Relaxed crystal structures

Fe3Co4Ga (R-3m), relaxed in r2SCAN:
{"group": "R-3m", "cell": {"a": 4.013, "c": 19.708}, "sites": [["Ga", "3a", 0, 0, 0], ["Fe", "3b", 0, 0, 0.5], ["Fe", "6c", 0, 0, 0.2511], ["Co", "6c", 0, 0, 0.1273], ["Co", "6c", 0, 0, 0.3774]]}
